Relaxed structures: Fm-3m Pt(111) on F-43m BeSe(110)

11 cells of Pt(111) on 4 of BeSe(110), with [2-31] along [1-10]; the film is strained by +4.2% and −2.2% in the plane and −1.2% along its normal. The learned potential PET-MAD placed the film on the substrate, for up to three pairs of terminations. DFT then relaxed up to 6 Å on each side of the interface, with the rest of the substrate held and the rest of the film rigid, and the same atoms of each slab alone.

The interface (Be40Pt66Se40), relaxed in r2SCAN+rVV10:
146
Lattice="7.291 0 0 0 10.311 0 0 0 43.2" pbc="T T F"
Se 0.002 1.208 6.747
Se 3.648 1.208 6.747
Se 0.002 6.363 6.747
Se 3.648 6.363 6.747
Be 1.825 2.209 7.295
Be 5.47 2.209 7.295
Be 1.825 7.365 7.295
Be 5.47 7.365 7.295
Be 0.003 0.011 8.626
Be 3.648 0.011 8.626
Be 0.003 5.167 8.626
Be 3.648 5.167 8.626
Se 1.824 3.871 8.688
Se 5.47 3.871 8.688
Se 1.824 9.027 8.688
Se 5.47 9.027 8.688
Se 0.001 1.28 10.495
Se 3.646 1.28 10.495
Be 1.824 2.573 10.517
Be 5.47 2.573 10.517
Se 0.001 6.436 10.495
Se 3.646 6.436 10.495
Be 1.824 7.729 10.517
Be 5.47 7.729 10.517
Be 0 0 12.316
Be 3.646 0 12.316
Se 1.823 3.867 12.316
Se 5.468 3.867 12.316
Be 0 5.155 12.316
Be 3.646 5.155 12.316
Se 1.823 9.022 12.316
Se 5.468 9.022 12.316
Se 0 1.289 14.139
Se 3.646 1.289 14.139
Be 1.823 2.578 14.139
Be 5.468 2.578 14.139
Se 0 6.444 14.139
Se 3.646 6.444 14.139
Be 1.823 7.733 14.139
Be 5.468 7.733 14.139
Be 0 0 15.962
Be 3.646 0 15.962
Se 1.823 3.867 15.962
Se 5.468 3.867 15.962
Be 0 5.155 15.962
Be 3.646 5.155 15.962
Se 1.823 9.022 15.962
Se 5.468 9.022 15.962
Se 0 1.289 17.784
Se 3.646 1.289 17.784
Be 1.823 2.578 17.784
Be 5.468 2.578 17.784
Se 0 6.444 17.784
Se 3.646 6.444 17.784
Be 1.823 7.733 17.784
Be 5.468 7.733 17.784
Be 3.637 0.007 19.624
Be 7.28 0.01 19.613
Se 1.828 3.867 19.608
Se 5.464 3.866 19.582
Be 0 5.154 19.596
Be 3.644 5.155 19.61
Se 5.457 9.043 19.6
Se 1.813 9.055 19.579
Be 1.781 7.745 21.333
Se 0.025 1.302 21.432
Be 1.875 2.538 21.392
Be 5.465 2.511 21.357
Se 3.6 6.49 21.412
Se 7.28 6.505 21.361
Be 5.434 7.713 21.371
Se 3.656 1.253 21.485
Se 5.456 4.007 22.928
Be 7.256 5.228 23.148
Se 1.686 3.881 23.174
Se 2.071 8.888 23.243
Se 5.691 8.93 23.239
Be 7.052 0.34 23.413
Be 3.956 5.547 23.405
Be 3.336 0.393 23.56
Pt 1.309 0.121 25.069
Pt 2.866 4.688 25.225
Pt 4.853 6.533 25.245
Pt 2.244 7.432 25.209
Pt 4.27 9.396 25.236
Pt 6.068 1.097 25.287
Pt 3.485 1.849 25.289
Pt 0.876 2.828 25.26
Pt 5.492 3.722 25.318
Pt 0.149 5.647 25.32
Pt 6.906 8.31 25.327
Pt 3.155 0.263 27.474
Pt 0.53 1.233 27.457
Pt 4.431 5.014 27.536
Pt 1.819 5.99 27.517
Pt 3.812 7.837 27.544
Pt 1.144 8.748 27.504
Pt 5.087 2.222 27.6
Pt 2.464 3.143 27.575
Pt 7.119 4.055 27.568
Pt 6.436 6.88 27.6
Pt 5.807 9.715 27.553
Pt 2.09 1.541 29.744
Pt 6.751 2.468 29.748
Pt 2.734 9.077 29.73
Pt 0.099 9.999 29.749
Pt 4.727 0.627 29.771
Pt 4.056 3.446 29.783
Pt 1.408 4.396 29.767
Pt 6.046 5.3 29.759
Pt 3.407 6.26 29.764
Pt 0.764 7.19 29.778
Pt 5.389 8.142 29.777
Pt 6.315 0.93 31.968
Pt 3.664 1.867 31.968
Pt 1.013 2.805 31.968
Pt 5.652 3.742 31.968
Pt 3.001 4.679 31.968
Pt 0.35 5.617 31.968
Pt 4.989 6.554 31.968
Pt 2.338 7.492 31.968
Pt 6.978 8.429 31.968
Pt 4.327 9.366 31.968
Pt 1.675 10.304 31.968
Pt 3.266 0.302 34.185
Pt 0.614 1.239 34.185
Pt 5.254 2.176 34.185
Pt 2.603 3.114 34.185
Pt 7.243 4.051 34.185
Pt 4.591 4.988 34.185
Pt 1.94 5.926 34.185
Pt 6.58 6.863 34.185
Pt 3.928 7.801 34.185
Pt 1.277 8.738 34.185
Pt 5.917 9.675 34.185
Pt 4.86 0.614 36.437
Pt 2.209 1.551 36.437
Pt 6.849 2.488 36.437
Pt 4.197 3.426 36.437
Pt 1.546 4.363 36.437
Pt 6.186 5.301 36.437
Pt 3.535 6.238 36.437
Pt 0.883 7.175 36.437
Pt 5.523 8.113 36.437
Pt 2.872 9.05 36.437
Pt 0.221 9.987 36.437

The strained slab of Fm-3m Pt(111) alone (Pt66), relaxed in r2SCAN+rVV10:
66
Lattice="7.291 0 0 0 10.311 0 0 0 25.6" pbc="T T F"
Pt 1.529 0.061 7.276
Pt 6.168 0.998 7.276
Pt 3.517 1.935 7.276
Pt 0.866 2.873 7.276
Pt 5.505 3.81 7.276
Pt 2.854 4.747 7.276
Pt 0.203 5.685 7.276
Pt 4.843 6.622 7.276
Pt 2.191 7.56 7.276
Pt 6.831 8.497 7.276
Pt 4.18 9.434 7.276
Pt 3.132 0.372 9.516
Pt 0.481 1.309 9.516
Pt 5.12 2.246 9.516
Pt 2.469 3.184 9.516
Pt 7.109 4.121 9.516
Pt 4.457 5.058 9.516
Pt 1.806 5.996 9.516
Pt 6.446 6.933 9.516
Pt 3.795 7.87 9.516
Pt 1.143 8.808 9.516
Pt 5.783 9.745 9.516
Pt 4.721 0.674 11.712
Pt 2.069 1.612 11.712
Pt 6.709 2.549 11.712
Pt 4.058 3.486 11.712
Pt 1.407 4.424 11.712
Pt 6.046 5.361 11.712
Pt 3.395 6.298 11.712
Pt 0.744 7.236 11.712
Pt 5.384 8.173 11.712
Pt 2.732 9.11 11.712
Pt 0.081 10.048 11.712
Pt 1.669 0.034 13.91
Pt 6.309 0.972 13.91
Pt 3.658 1.909 13.91
Pt 1.007 2.846 13.91
Pt 5.646 3.784 13.91
Pt 2.995 4.721 13.91
Pt 0.344 5.658 13.91
Pt 4.984 6.596 13.91
Pt 2.332 7.533 13.91
Pt 6.972 8.47 13.91
Pt 4.321 9.408 13.91
Pt 3.26 0.343 16.126
Pt 0.608 1.28 16.126
Pt 5.248 2.218 16.126
Pt 2.597 3.155 16.126
Pt 7.237 4.093 16.126
Pt 4.585 5.03 16.126
Pt 1.934 5.967 16.126
Pt 6.574 6.905 16.126
Pt 3.922 7.842 16.126
Pt 1.271 8.78 16.126
Pt 5.911 9.717 16.126
Pt 4.854 0.655 18.378
Pt 2.203 1.593 18.378
Pt 6.843 2.53 18.378
Pt 4.191 3.467 18.378
Pt 1.54 4.405 18.378
Pt 6.18 5.342 18.378
Pt 3.529 6.279 18.378
Pt 0.877 7.217 18.378
Pt 5.517 8.154 18.378
Pt 2.866 9.091 18.378
Pt 0.215 10.029 18.378
